Relaxed point defects in Ag2Se (Cmcm)

Each is one defect in a periodic cell, named by the atoms that it adds and removes. Nearby atoms may have rearranged, and its site needn't be the most stable one. Unless it was free, the lattice is the bulk crystal's, which may come from another functional.

One Ag vacancy (Ag31Se16), relaxed in r2SCAN:
47
Lattice="-3.9775 0 8.5075 -5.9662 6.8235 -4.2537 -11.9325 0 -8.5075" pbc="T T T"
Ag -17.84 5.915 -9.665
Ag -13.967 5.67 -9.536
Ag -14.059 3.26 -7.603
Se -15.975 5.171 -7.497
Ag -11.932 1.236 -7.444
Se -11.932 5.317 -7.444
Ag -12.01 3.579 -5.384
Ag -9.898 5.67 -5.352
Ag -14.07 5.792 -5.417
Se -13.571 1.41 -5.319
Se -9.56 1.396 -5.281
Ag -15.923 3.46 -5.305
Ag -17.972 5.68 -5.345
Ag -7.532 3.419 -5.167
Ag -11.915 1.048 -3.203
Ag -7.794 1.13 -3.244
Ag -13.921 3.269 -3.19
Ag -9.872 3.266 -3.244
Se -15.924 5.213 -3.205
Se -11.918 5.213 -3.175
Se -19.882 5.311 -3.155
Se -7.961 5.311 -3.226
Ag -17.97 3.266 -3.136
Ag -7.668 3.574 -1.267
Ag -4.401 3.419 -1.214
Se -10.289 1.305 -1.086
Se -14.271 1.41 -1.062
Se -2.372 1.396 -1.1
Ag -11.919 3.46 -1.076
Se -6.319 1.357 -1.028
Ag -15.832 3.579 -0.997
Ag -9.87 5.68 -1.036
Ag -13.772 5.792 -0.963
Ag -9.789 3.2 0.891
Ag -11.93 0.916 1.049
Ag -7.955 0.892 1.063
Ag -3.98 0.916 1.078
Se -11.868 5.171 1.116
Se -7.955 5.243 1.063
Ag -6.121 3.2 1.236
Ag -13.784 3.26 1.223
Se -5.621 1.305 3.213
Se -9.591 1.357 3.155
Ag -10.003 5.915 3.284
Ag -8.242 3.574 3.394
Ag -3.995 1.048 5.33
Ag -8.116 1.13 5.371
